Relaxed structures from a DFT study of these cases:
- (cyclopentadienyl)tris(dimethylamido)hafnium adsorbed on a full inhibitor layer of trimethoxy(propyl)silane (bound by Si(nPr)(OMe)3 + H* → SiC5H13O2* + CH4O; 2.5 per nm²) on amorphous HfO2 with 6.7 OH per nm²
- the reaction [C5H13O2Si]* + HfCp(NMe2)3 → NMe2* + [C5H13O2Si]Hf(C5H5)(NMe2)2* (HfCp(NMe2)3 = (cyclopentadienyl)tris(dimethylamido)hafnium) at a full inhibitor layer of trimethoxy(propyl)silane (bound by Si(nPr)(OMe)3 + H* → SiC5H13O2* + CH4O; 2.5 per nm²) on amorphous HfO2 with 6.7 OH per nm²
- the reaction O-H* + HfCp(NMe2)3 → O-Hf(C5H5)(NMe2)2* + HNMe2 (HfCp(NMe2)3 = (cyclopentadienyl)tris(dimethylamido)hafnium) at a full inhibitor layer of trimethoxy(propyl)silane (bound by Si(nPr)(OMe)3 + H* → SiC5H13O2* + CH4O; 2.5 per nm²) on amorphous HfO2 with 6.7 OH per nm²
- (cyclopentadienyl)tris(dimethylamido)hafnium adsorbed on a full inhibitor layer of trimethoxy(propyl)silane (bound by Si(nPr)(OMe)3 + H* → SiC5H13O2* + CH4O; 2.5 per nm²), less one molecule per cell, on amorphous HfO2 with 6.7 OH per nm²
- the reaction O-H* + HfCp(NMe2)3 → O-Hf(C5H5)(NMe2)2* + HNMe2 (HfCp(NMe2)3 = (cyclopentadienyl)tris(dimethylamido)hafnium) at a full inhibitor layer of trimethoxy(propyl)silane (bound by Si(nPr)(OMe)3 + H* → SiC5H13O2* + CH4O; 2.5 per nm²), less one molecule per cell, on amorphous HfO2 with 6.7 OH per nm²
- the reaction O-[C5H13O2Si]* + HfCp(NMe2)3 → O-Hf(C5H5)(NMe2)2* + [C5H13O2Si]NMe2* (HfCp(NMe2)3 = (cyclopentadienyl)tris(dimethylamido)hafnium) at a full inhibitor layer of trimethoxy(propyl)silane (bound by Si(nPr)(OMe)3 + H* → SiC5H13O2* + CH4O; 2.5 per nm²), less one molecule per cell, on amorphous HfO2 with 6.7 OH per nm²

They can include metastable forms and reference structures, such as a clean host or a free molecule. Learned potentials proposed many of the starting structures, and made any amorphous part.

A slab (C21H61Hf29N3O67Si2), relaxed in r2SCAN+rVV10 with the first 49 atoms held:
183
Lattice="11.0452 0 0 -0.3012 10.8186 0 0 0 32.5" pbc="T T F"
H 3.936 6.808 6
O 4.147 7.473 6.655
H 0.503 1.544 7.021
H 2.618 3.776 7.005
O 1.034 0.885 7.479
O 1.971 3.436 7.627
H 6.892 8.544 7.691
O 1.544 9.102 7.87
O 9.528 8.735 8.066
Hf 3.057 7.979 8.209
H 4.377 10.627 8.22
O 2.018 6.307 8.3
O 4.565 9.685 8.312
O 6.901 8.257 8.61
Hf -0.088 9.996 8.559
O 10.165 4.413 8.75
Hf 2.333 1.742 8.914
O 4.261 1.958 8.916
Hf 1.026 4.792 8.981
H 6.879 6.044 8.958
O 9.872 0.572 9.287
O 6.962 5.309 9.578
O 7.571 2.533 9.751
Hf 8.725 8.243 9.782
O 1.72 0.124 9.932
Hf 5.617 9.168 10.042
O 1.548 3.061 10.13
Hf 8.717 4.309 10.109
O 3.958 7.954 10.117
Hf 5.618 2.347 10.356
O 9.403 6.454 10.389
O 10.53 9.066 10.431
O 5.564 0.263 10.567
Hf 8.797 1.012 10.78
O 7.66 9.826 10.836
O 0.983 5.385 10.872
O 5.046 4.194 10.951
O 6.887 7.56 10.973
O 9.74 2.813 11.216
Hf 6.206 5.764 11.69
O 1.466 8.172 11.661
Hf 0.733 10.249 11.7
Hf -0.152 6.857 11.828
Hf 0.517 3.438 11.92
O 7.726 4.499 11.956
O 4.279 2.079 12.061
O 6.846 1.814 12.203
Hf 3.387 7.977 12.179
O 5.192 9.052 12.168
O 9.961 0.163 12.266
O 0.984 1.475 12.341
O 4.175 6.117 12.327
Hf 5.156 0.306 12.646
O 10.291 5.03 12.587
O 2.808 10.175 12.559
Hf 4.011 4.004 12.744
Hf 7.385 8.689 12.746
O 9.414 8.105 12.767
O 2.084 3.842 13.167
O 6.791 6.866 13.482
O 6.679 10.454 13.491
Hf 7.471 3.132 13.625
O 5.752 4.233 13.596
O 0.463 9.912 13.725
O 0.394 6.861 13.894
Hf 10.795 1.071 13.993
O 8.861 1.733 14.241
O -0.068 3.153 14.242
O 3.02 8.112 14.242
O 4.407 0.258 14.542
Hf 10.204 5.145 14.569
Hf 10.162 8.605 14.721
Hf 2.268 10.093 14.731
O 8.282 4.667 14.825
H 5.762 4.962 14.812
O 7.974 8.789 14.826
O 3.186 5.175 14.981
Hf 7.925 0.137 15.126
O 1.574 1.22 15.094
O 6.576 1.875 15.15
Hf 1.871 3.319 15.181
O 3.881 2.835 15.39
Hf 1.916 6.799 15.353
Hf 7.389 6.76 15.449
O 9.648 10.534 15.406
O 9.451 6.861 15.559
O 5.824 5.41 15.735
O 0.728 5.06 15.828
O 0.971 8.586 15.85
Hf 4.981 1.303 16.194
O 6.242 7.997 16.617
Hf 4.204 4.7 16.738
O 3.068 10.488 16.689
O 6.27 10.626 16.653
H 6.158 9.627 16.759
O 2.962 6.478 17.165
H 5.61 7.55 17.194
H 8.033 3.389 17.284
O 2.344 3.669 17.285
O 5.163 2.969 17.509
H 1.667 4.292 17.579
H 9.864 5.405 17.578
H 0.158 10.361 17.575
O 7.861 5.975 17.688
H 3.257 7.211 17.731
H 9.58 7.06 18.134
C 9.218 6.034 18.187
H 5.727 3.106 18.286
C 8.098 3.121 18.343
O 5.247 5.591 18.311
Si 3.077 10.299 18.279
H 7.863 2.059 18.455
O 4.632 0.535 18.577
H 9.114 3.293 18.707
O 3.528 8.768 18.71
C 0.244 10.209 18.654
Si 6.744 5.453 18.843
H 0.287 9.121 18.791
H 9.136 10.332 18.94
H 1.801 1.122 18.993
O 7.162 3.867 19.133
C 1.845 0.036 19.156
H 10.295 1.036 19.202
H 9.257 5.686 19.22
H 6.192 10.736 19.212
H 1.662 5.809 19.346
C 10.053 10.771 19.345
H 0.839 3.259 19.509
H 7.872 8.176 19.479
C 5.628 0.469 19.588
H 6.141 8.288 19.627
H 3.706 2.809 19.793
H 5.926 1.485 19.855
C 0.905 5.425 20.018
H 3.77 7.215 20.017
C 3.334 8.217 20.014
C 0.458 4.085 20.094
H 3.589 4.538 20.142
C 7.04 7.954 20.156
H 1.648 10.72 20.241
H 2.271 8.149 20.257
C 6.966 6.441 20.4
H 10.072 10.579 20.423
H 4.944 10.797 20.486
C 3.867 3.571 20.569
H 4.949 3.617 20.772
H 3.836 8.815 20.78
H 7.857 6.11 20.941
C 0.174 6.182 20.967
C 10.498 4.015 21.088
H 6.114 6.213 21.053
H 0.28 7.241 21.15
H 7.31 9.818 21.256
H 9.951 3.131 21.379
C 7.215 8.746 21.445
C 10.323 5.314 21.628
H 3.365 1.194 21.697
N 3.123 3.294 21.784
H 8.116 8.423 21.976
H 6.368 8.594 22.12
Hf 1.614 4.533 22.33
C 3.534 2.043 22.379
H 9.641 5.581 22.422
H 4.609 2.051 22.617
H 4.402 7.156 22.623
H 4.526 5.398 22.845
H 2.175 8.242 22.947
H 0.267 1.94 22.956
N 2.587 6.162 23.086
C 4.025 6.298 23.203
H 2.984 1.857 23.302
H 0.835 7.24 23.539
C 1.921 7.358 23.556
C 0.215 2.377 23.958
N 0.937 3.63 24.022
H 10.197 2.491 24.223
H 4.327 6.464 24.248
H 2.207 7.591 24.592
H 0.646 1.639 24.652
C 0.959 4.151 25.372
H 1.515 5.088 25.409
H -0.057 4.336 25.755
H 1.438 3.443 26.064

A slab (C21H61Hf29N3O67Si2), relaxed in r2SCAN+rVV10 with the first 49 atoms held:
183
Lattice="11.0452 0 0 -0.3012 10.8186 0 0 0 32.5" pbc="T T F"
H 3.936 6.808 6
O 4.147 7.473 6.655
H 0.503 1.544 7.021
H 2.618 3.776 7.005
O 1.034 0.885 7.479
O 1.971 3.436 7.627
H 6.892 8.544 7.691
O 1.544 9.102 7.869
O 9.528 8.735 8.066
Hf 3.057 7.979 8.209
H 4.377 10.627 8.22
O 2.018 6.307 8.3
O 4.565 9.685 8.312
O 6.901 8.257 8.61
Hf -0.088 9.996 8.559
O 10.165 4.413 8.75
Hf 2.333 1.742 8.914
O 4.261 1.958 8.916
Hf 1.026 4.792 8.981
H 6.879 6.044 8.958
O 9.872 0.572 9.287
O 6.962 5.309 9.578
O 7.571 2.533 9.751
Hf 8.725 8.243 9.782
O 1.72 0.124 9.932
Hf 5.617 9.168 10.042
O 1.548 3.061 10.13
Hf 8.717 4.309 10.109
O 3.958 7.954 10.117
Hf 5.618 2.347 10.356
O 9.403 6.454 10.389
O 10.53 9.066 10.431
O 5.564 0.263 10.567
Hf 8.797 1.012 10.78
O 7.66 9.826 10.836
O 0.983 5.385 10.872
O 5.046 4.194 10.951
O 6.887 7.56 10.973
O 9.74 2.813 11.216
Hf 6.206 5.764 11.69
O 1.466 8.172 11.661
Hf 0.733 10.249 11.7
Hf -0.152 6.857 11.828
Hf 0.517 3.438 11.92
O 7.726 4.499 11.956
O 4.279 2.079 12.061
O 6.846 1.814 12.203
Hf 3.387 7.977 12.179
O 5.192 9.052 12.168
O 9.961 0.162 12.266
O 0.984 1.476 12.343
O 4.177 6.117 12.332
Hf 5.157 0.306 12.647
O 10.291 5.029 12.587
O 2.808 10.175 12.559
Hf 4.009 4.005 12.741
Hf 7.384 8.689 12.746
O 9.412 8.104 12.766
O 2.084 3.84 13.171
O 6.788 6.864 13.481
O 6.679 10.454 13.492
Hf 7.468 3.13 13.629
O 5.747 4.226 13.599
O 0.461 9.912 13.724
O 0.395 6.861 13.893
Hf 10.795 1.071 13.995
O 8.86 1.732 14.242
O -0.07 3.153 14.247
O 3.022 8.111 14.241
O 4.407 0.265 14.541
Hf 10.203 5.144 14.568
Hf 10.16 8.604 14.72
Hf 2.268 10.094 14.727
O 8.281 4.667 14.824
H 5.755 4.96 14.816
O 7.972 8.786 14.825
O 3.184 5.172 14.987
Hf 7.924 0.136 15.128
O 1.575 1.219 15.093
O 6.576 1.874 15.156
Hf 1.87 3.321 15.185
O 3.876 2.833 15.408
Hf 1.916 6.8 15.354
Hf 7.389 6.757 15.448
O 9.647 10.531 15.405
O 9.451 6.86 15.558
O 5.82 5.41 15.737
O 0.726 5.061 15.83
O 0.969 8.585 15.849
Hf 4.981 1.301 16.2
O 6.248 7.992 16.623
Hf 4.203 4.698 16.745
O 3.072 10.473 16.681
O 6.272 10.624 16.659
H 6.161 9.625 16.766
O 2.963 6.482 17.167
H 5.615 7.544 17.198
H 8.052 3.376 17.311
O 2.34 3.677 17.294
O 5.168 2.971 17.515
H 1.665 4.306 17.58
H 9.868 5.386 17.553
H 0.143 10.208 17.603
O 7.865 5.955 17.679
H 3.254 7.213 17.736
H 9.588 7.032 18.142
C 9.224 6.004 18.175
H 5.737 3.115 18.287
O 5.249 5.59 18.319
Si 3.062 10.299 18.271
C 8.1 3.11 18.372
H 7.856 2.05 18.483
O 4.612 0.543 18.567
O 3.507 8.773 18.722
C 0.23 10.17 18.691
H 9.112 3.275 18.75
Si 6.748 5.453 18.843
H 1.758 1.125 18.867
H 0.28 9.104 18.946
H 9.121 10.305 18.98
C 1.824 0.058 19.122
H 10.269 1.036 19.051
O 7.157 3.865 19.146
H 9.266 5.637 19.202
H 6.139 10.702 19.256
C 10.037 10.797 19.322
H 1.629 5.881 19.375
H 7.811 8.2 19.393
H 0.991 3.279 19.52
C 5.596 0.491 19.591
H 6.093 8.286 19.66
H 5.934 1.508 19.804
H 3.737 2.872 19.88
C 0.892 5.443 20.037
H 3.714 7.226 20.045
C 3.307 8.239 20.033
C 0.541 4.073 20.099
C 7.032 7.97 20.128
H 1.943 0.018 20.214
H 3.688 4.6 20.258
H 2.244 8.205 20.287
C 6.995 6.457 20.386
H 10.068 10.734 20.415
H 5.182 0.071 20.512
C 3.921 3.613 20.674
H 3.833 8.832 20.788
H 5.002 3.614 20.889
H 7.911 6.149 20.9
C 0.092 6.144 20.976
C 10.583 3.925 21.084
H 6.17 6.219 21.069
H 0.117 7.208 21.16
H 7.333 9.847 21.201
H 10.117 2.994 21.371
C 7.282 8.773 21.399
C 10.304 5.207 21.625
H 3.27 1.241 21.723
N 3.144 3.345 21.87
H 8.229 8.477 21.859
H 6.492 8.6 22.136
Hf 1.655 4.649 22.303
C 3.462 2.057 22.438
H 9.596 5.423 22.412
H 4.564 7.237 22.596
H 4.526 1.994 22.719
H 4.615 5.47 22.766
H 2.354 8.396 22.914
N 2.698 6.297 22.957
C 4.131 6.376 23.134
H 2.86 1.873 23.33
H 0.965 7.406 23.402
C 2.053 7.488 23.466
H 9.947 3.285 23.615
N 0.884 3.852 24.014
H 4.404 6.499 24.196
C 10.666 3.294 24.433
H 2.306 7.659 24.524
H 10.785 2.259 24.788
H 2.782 4.292 24.833
C 1.814 3.881 25.134
H 10.228 3.868 25.265
H 1.99 2.869 25.531
H 1.431 4.498 25.961

A slab (C10H38Hf28O67Si2), relaxed in r2SCAN+rVV10 with the first 49 atoms held:
145
Lattice="11.0452 0 0 -0.3012 10.8186 0 0 0 30" pbc="T T F"
H 3.936 6.808 6
O 4.147 7.473 6.655
H 0.503 1.544 7.021
H 2.618 3.776 7.005
O 1.034 0.885 7.479
O 1.971 3.436 7.627
H 6.892 8.544 7.691
O 1.544 9.102 7.87
O 9.528 8.735 8.066
Hf 3.057 7.979 8.209
H 4.377 10.627 8.22
O 2.018 6.307 8.3
O 4.565 9.685 8.312
O 6.901 8.257 8.61
Hf -0.088 9.996 8.559
O 10.165 4.413 8.75
Hf 2.333 1.742 8.914
O 4.261 1.958 8.916
Hf 1.026 4.792 8.981
H 6.879 6.044 8.958
O 9.872 0.572 9.287
O 6.962 5.309 9.578
O 7.571 2.533 9.751
Hf 8.725 8.243 9.782
O 1.72 0.124 9.932
Hf 5.617 9.168 10.042
O 1.548 3.061 10.13
Hf 8.717 4.309 10.109
O 3.958 7.954 10.117
Hf 5.618 2.347 10.356
O 9.403 6.454 10.389
O 10.53 9.066 10.431
O 5.564 0.263 10.567
Hf 8.797 1.012 10.78
O 7.66 9.826 10.836
O 0.983 5.385 10.872
O 5.046 4.194 10.951
O 6.887 7.56 10.973
O 9.74 2.813 11.216
Hf 6.206 5.764 11.69
O 1.466 8.172 11.661
Hf 0.733 10.249 11.7
Hf -0.152 6.857 11.828
Hf 0.517 3.438 11.92
O 7.726 4.499 11.956
O 4.279 2.079 12.061
O 6.846 1.814 12.203
Hf 3.387 7.977 12.179
O 5.192 9.052 12.168
O 9.958 0.163 12.267
O 0.984 1.476 12.342
O 4.177 6.116 12.333
Hf 5.159 0.307 12.644
O 10.295 5.032 12.594
O 2.806 10.173 12.552
Hf 7.39 8.696 12.741
Hf 4.015 4.003 12.753
O 9.413 8.101 12.768
O 2.086 3.851 13.173
O 6.786 6.866 13.473
O 6.685 10.455 13.487
Hf 7.473 3.132 13.62
O 5.754 4.234 13.613
O 0.46 9.909 13.726
O 0.391 6.864 13.902
Hf 10.796 1.071 13.996
O 8.863 1.739 14.248
O -0.068 3.155 14.246
O 3.018 8.111 14.237
O 4.406 0.261 14.528
Hf 10.208 5.151 14.579
Hf 10.167 8.597 14.728
Hf 2.271 10.091 14.723
O 8.276 4.68 14.808
O 7.98 8.787 14.825
H 5.788 4.913 14.867
O 3.204 5.175 15.006
Hf 7.922 0.141 15.125
O 1.569 1.22 15.094
O 6.577 1.878 15.144
Hf 1.871 3.32 15.187
O 3.872 2.829 15.391
Hf 1.927 6.795 15.362
Hf 7.371 6.761 15.416
O 9.645 10.531 15.406
O 9.441 6.853 15.576
O 0.737 5.059 15.833
O 5.862 5.363 15.792
O 0.973 8.581 15.857
Hf 4.98 1.301 16.188
O 6.103 8.022 16.444
O 6.256 10.626 16.641
H 6.1 9.627 16.696
O 3.077 10.492 16.667
Hf 4.205 4.684 16.775
H 8.217 3.547 16.943
H 5.391 7.588 16.929
O 2.994 6.488 17.156
O 2.357 3.647 17.301
O 5.188 2.943 17.506
H 0.059 10.558 17.491
H 1.689 4.262 17.629
H 8.378 8.295 17.687
O 7.781 6.32 17.819
H 3.148 7.177 17.823
C 8.416 3.436 18.012
H 5.937 3.131 18.104
H 9.659 7.136 18.121
H 8.56 2.381 18.252
H 9.327 3.985 18.266
C 8.614 7.403 18.272
Si 3.005 10.328 18.259
O 5.23 5.532 18.39
C 0.156 10.302 18.549
O 4.569 0.53 18.623
H 0.199 9.208 18.583
O 3.413 8.789 18.696
O 7.308 3.905 18.785
Si 6.755 5.471 18.848
H 9.049 10.442 18.858
H 1.732 1.172 18.99
C 1.76 0.079 19.097
H 10.248 1.075 19.309
H 8.427 7.631 19.321
C 9.978 10.8 19.308
C 4.743 1.261 19.832
H 4.14 2.171 19.815
H 5.161 9.028 19.795
H 5.795 1.534 19.919
H 4.382 7.432 19.874
C 4.2 8.506 19.851
H 1.54 10.699 20.176
H 9.996 10.474 20.353
C 6.973 6.029 20.611
H 4.463 0.649 20.694
H 9.146 6.04 20.678
H 6.793 7.107 20.697
H 3.678 8.804 20.767
H 6.153 5.56 21.169
H 8.413 4.566 21.255
C 8.307 5.654 21.268
C 8.424 6.17 22.697
H 8.358 7.261 22.724
H 9.371 5.879 23.155
H 7.615 5.777 23.318

A slab (C21H61Hf29N3O67Si2), relaxed in r2SCAN+rVV10 with the first 49 atoms held:
183
Lattice="11.0452 0 0 -0.3012 10.8186 0 0 0 32.5" pbc="T T F"
H 3.936 6.808 6
O 4.147 7.473 6.655
H 0.503 1.544 7.021
H 2.618 3.776 7.005
O 1.034 0.885 7.479
O 1.971 3.436 7.627
H 6.892 8.544 7.691
O 1.544 9.102 7.869
O 9.528 8.735 8.066
Hf 3.057 7.979 8.209
H 4.377 10.627 8.22
O 2.018 6.307 8.3
O 4.565 9.685 8.312
O 6.901 8.257 8.61
Hf -0.088 9.996 8.559
O 10.165 4.413 8.75
Hf 2.333 1.742 8.914
O 4.261 1.958 8.916
Hf 1.026 4.792 8.981
H 6.879 6.044 8.958
O 9.872 0.572 9.287
O 6.962 5.309 9.578
O 7.571 2.533 9.751
Hf 8.725 8.243 9.782
O 1.72 0.124 9.932
Hf 5.617 9.168 10.042
O 1.548 3.061 10.13
Hf 8.717 4.309 10.109
O 3.958 7.954 10.117
Hf 5.618 2.347 10.356
O 9.403 6.454 10.389
O 10.53 9.066 10.431
O 5.564 0.263 10.567
Hf 8.797 1.012 10.78
O 7.66 9.826 10.836
O 0.983 5.385 10.872
O 5.046 4.194 10.951
O 6.887 7.56 10.973
O 9.74 2.813 11.216
Hf 6.206 5.764 11.69
O 1.466 8.172 11.661
Hf 0.733 10.249 11.7
Hf -0.152 6.857 11.828
Hf 0.517 3.438 11.92
O 7.726 4.499 11.956
O 4.279 2.079 12.061
O 6.846 1.814 12.203
Hf 3.387 7.977 12.179
O 5.192 9.052 12.168
O 9.96 0.155 12.258
O 0.98 1.472 12.326
O 4.169 6.11 12.341
O 10.294 5.027 12.586
O 2.828 10.173 12.579
Hf 5.149 0.311 12.668
Hf 4.017 4.014 12.676
O 9.412 8.087 12.765
Hf 7.383 8.684 12.756
O 2.117 3.815 13.2
O 6.765 6.843 13.456
O 6.659 10.445 13.508
Hf 7.419 3.112 13.669
O 5.654 4.133 13.681
O 0.467 9.885 13.725
O 0.419 6.816 13.9
Hf 10.771 1.055 13.985
O -0.081 3.141 14.21
O 3.022 8.088 14.232
O 8.835 1.728 14.265
O 4.336 0.46 14.548
Hf 10.199 5.137 14.575
Hf 10.17 8.567 14.731
Hf 2.27 10.148 14.733
O 8.253 4.684 14.762
O 7.978 8.769 14.824
O 1.555 1.199 15.038
Hf 7.899 0.124 15.145
H 5.672 4.895 15.085
O 6.54 1.879 15.186
Hf 1.857 3.355 15.162
O 3.193 4.996 15.237
Hf 7.321 6.725 15.419
Hf 1.99 6.773 15.37
O 9.635 10.513 15.386
O 9.43 6.823 15.545
O 0.746 4.968 15.855
O 5.832 5.376 15.938
O 0.949 8.5 15.869
O 5.935 8.035 16.225
Hf 4.968 1.305 16.338
O 3.461 2.712 16.277
H 5.106 7.599 16.464
H 6.001 9.541 16.548
O 6.205 10.549 16.614
O 3.082 10.431 16.674
H 8.051 3.198 16.874
O 3.201 6.755 17.06
Hf 4.172 4.63 17.213
H 9.254 4.415 17.323
H 0.573 0.829 17.423
H 0.326 9.924 17.494
O 5.493 2.962 17.573
C 8.621 3.614 17.708
H 3.227 7.467 17.724
H 9.338 8.002 17.675
O 7.837 6.591 17.761
H 10.583 6.17 17.866
H 7.692 8.655 17.919
H 6.321 3.213 18.009
H 9.137 10.647 18.135
C 0.247 10.81 18.126
H 9.253 2.844 18.154
C 8.385 7.853 18.182
H 0.269 4.618 18.265
Si 3.055 10.332 18.284
O 4.663 0.544 18.504
O 5.484 5.521 18.532
H 1.829 6.236 18.618
O 7.74 4.106 18.715
O 2.928 4.422 18.73
C -0.055 5.565 18.684
H 0.519 8.164 18.734
H 5.504 8.584 18.672
Si 7.03 5.596 18.863
O 3.443 8.852 18.857
C 9.954 10.773 18.853
C 1.771 0.093 19.06
H 6.215 10.769 19.195
N 1.09 6.217 19.319
H 8.559 7.857 19.257
H 10.06 0.861 19.423
H 1.892 1.127 19.39
H 10.219 5.386 19.431
C 4.695 8.392 19.382
C 5.695 0.599 19.501
H 0.301 2.866 19.46
H 4.61 7.319 19.526
H 6.035 1.629 19.572
C 0.756 7.605 19.646
H 9.914 9.935 19.556
H 3.633 2.04 19.828
H 1.307 10.327 19.973
H 1.598 8.065 20.15
H -0.113 7.631 20.303
H 4.902 8.872 20.336
H 9.862 3.03 20.416
H 5.426 3.9 20.36
H 5.299 0.3 20.47
C 10.958 2.906 20.483
C 7.228 6.183 20.619
Hf 2.415 4.672 20.692
H 6.842 7.21 20.685
C 3.714 2.554 20.766
H 0.09 1.913 20.934
C 4.667 3.566 21.046
H 9.283 6.775 20.969
H 8.98 5.082 21.234
H 6.483 5.581 21.153
N 0.533 3.954 21.25
C 8.549 6.076 21.379
N 2.712 6.458 21.751
H 4.783 6.802 21.794
C 2.88 2.415 21.891
H 2.044 1.737 21.983
H 0.626 6.473 22.088
C 4.412 4.045 22.343
C 3.875 7.082 22.325
H 3.794 8.182 22.287
H 1.434 8.008 22.442
C 1.544 6.911 22.485
C 0.124 3.823 22.631
H 10.08 3.935 22.735
C 3.296 3.354 22.859
H 4.957 4.819 22.859
C 8.379 6.352 22.867
H 0.378 2.832 23.049
H 7.943 7.341 23.034
H 0.591 4.576 23.266
H 7.711 5.617 23.323
H 9.333 6.31 23.396
H 4.012 6.82 23.39
H 1.606 6.646 23.556
H 2.838 3.524 23.822

A slab (C19H54Hf29N2O67Si2), relaxed in r2SCAN+rVV10 with the first 49 atoms held:
173
Lattice="11.0452 0 0 -0.3012 10.8186 0 0 0 32.5" pbc="T T F"
H 3.936 6.808 6
O 4.147 7.473 6.655
H 0.503 1.544 7.021
H 2.618 3.776 7.005
O 1.034 0.885 7.479
O 1.971 3.436 7.627
H 6.892 8.544 7.691
O 1.544 9.102 7.869
O 9.528 8.735 8.066
Hf 3.057 7.979 8.209
H 4.377 10.627 8.22
O 2.018 6.307 8.3
O 4.565 9.685 8.312
O 6.901 8.257 8.61
Hf -0.088 9.996 8.559
O 10.165 4.413 8.75
Hf 2.333 1.742 8.914
O 4.261 1.958 8.916
Hf 1.026 4.792 8.981
H 6.879 6.044 8.958
O 9.872 0.572 9.287
O 6.962 5.309 9.578
O 7.571 2.533 9.751
Hf 8.725 8.243 9.782
O 1.72 0.124 9.932
Hf 5.617 9.168 10.042
O 1.548 3.061 10.13
Hf 8.717 4.309 10.109
O 3.958 7.954 10.117
Hf 5.618 2.347 10.356
O 9.403 6.454 10.389
O 10.53 9.066 10.431
O 5.564 0.263 10.567
Hf 8.797 1.012 10.78
O 7.66 9.826 10.836
O 0.983 5.385 10.872
O 5.046 4.194 10.951
O 6.887 7.56 10.973
O 9.74 2.813 11.216
Hf 6.206 5.764 11.69
O 1.466 8.172 11.661
Hf 0.733 10.249 11.7
Hf -0.152 6.857 11.828
Hf 0.517 3.438 11.92
O 7.726 4.499 11.956
O 4.279 2.079 12.061
O 6.846 1.814 12.203
Hf 3.387 7.977 12.179
O 5.192 9.052 12.168
O 9.963 0.153 12.259
O 0.979 1.472 12.329
O 4.171 6.11 12.341
O 10.301 5.029 12.601
O 2.825 10.169 12.577
Hf 5.159 0.313 12.663
Hf 4.017 4.016 12.687
Hf 7.39 8.689 12.744
O 9.419 8.088 12.764
O 2.114 3.797 13.195
O 6.774 6.846 13.441
O 6.67 10.446 13.494
Hf 7.438 3.117 13.665
O 5.669 4.143 13.675
O 0.471 9.888 13.728
O 0.417 6.822 13.913
Hf 10.782 1.053 13.991
O -0.079 3.144 14.223
O 3.018 8.084 14.234
O 8.85 1.728 14.251
O 4.348 0.429 14.54
Hf 10.2 5.142 14.596
Hf 10.178 8.569 14.733
Hf 2.278 10.136 14.733
O 8.257 4.68 14.788
O 7.987 8.779 14.809
H 5.7 4.921 15.023
Hf 7.908 0.13 15.131
O 1.557 1.199 15.055
O 6.552 1.859 15.141
Hf 1.849 3.354 15.161
O 3.201 4.996 15.173
Hf 1.984 6.779 15.391
Hf 7.313 6.761 15.403
O 9.64 10.514 15.397
O 9.424 6.836 15.559
O 0.752 4.983 15.875
O 5.827 5.406 15.888
O 0.964 8.511 15.87
O 5.883 8.088 16.117
O 3.522 2.712 16.17
Hf 4.995 1.295 16.305
H 5.049 7.669 16.371
H 6.005 9.542 16.516
O 6.229 10.552 16.621
O 3.108 10.428 16.678
O 3.252 6.697 17.037
Hf 4.209 4.608 17.079
H 8.218 8.67 17.284
H 9.368 4.995 17.362
O 5.584 2.98 17.46
H 0.49 0.664 17.596
H 0.381 9.763 17.619
H 9.375 3.244 17.692
H 6.485 3.277 17.673
O 7.677 6.726 17.697
H 3.235 7.292 17.803
C 9.163 4.23 18.114
C 8.344 7.934 18.078
H 9.408 7.743 18.23
Si 3.119 10.322 18.283
C 0.279 10.63 18.277
H 9.176 10.42 18.45
O 4.643 0.635 18.503
O 2.792 4.241 18.459
O 7.786 4.259 18.502
O 5.43 5.464 18.541
Si 6.977 5.671 18.811
H 0.864 6.205 18.762
H 5.643 8.607 18.778
O 3.582 8.864 18.843
H 9.821 4.402 18.971
H 1.327 7.894 18.974
H 7.902 8.347 18.983
C 10.054 10.466 19.101
C 1.548 10.801 19.133
H 6.528 0.155 19.198
H 0.364 2.382 19.318
C 4.794 8.419 19.441
C 5.66 0.741 19.505
H 1.947 1.021 19.458
C 1.014 6.991 19.513
H 5.934 1.789 19.588
H 4.697 7.347 19.596
H 10.097 9.541 19.684
H 10.2 0.462 19.804
H 0.035 7.195 19.971
H 1.465 10.203 20.048
C -0.003 2.631 20.317
H 9.941 2.58 20.28
H 5.352 3.779 20.332
Hf 2.374 4.593 20.321
H 4.955 8.913 20.403
H 5.289 0.383 20.465
N 1.986 6.584 20.519
C 7.263 6.255 20.56
H 8.899 7.677 20.635
N 0.443 3.938 20.718
H 9.407 6.015 20.752
H 6.516 7.022 20.796
H 3.632 1.803 20.926
H 0.323 1.835 21.011
C 4.608 3.799 21.111
C 8.631 6.713 21.072
H 2.531 8.541 21.092
H 6.955 5.383 21.153
C 3.689 2.765 21.411
C 2.156 7.602 21.522
H 9.761 4.268 21.878
C 4.289 4.907 21.929
H 4.79 5.862 21.925
C 10.857 4.299 21.969
H 1.2 7.842 22.02
H 0.097 5.308 22.275
H 2.86 7.281 22.29
C 2.829 3.223 22.436
C 8.65 6.854 22.589
H 0.071 3.61 22.793
C 3.194 4.544 22.755
H 2.016 2.662 22.872
H 9.621 7.204 22.948
H 7.894 7.572 22.918
H 8.435 5.901 23.077
H 2.708 5.177 23.482
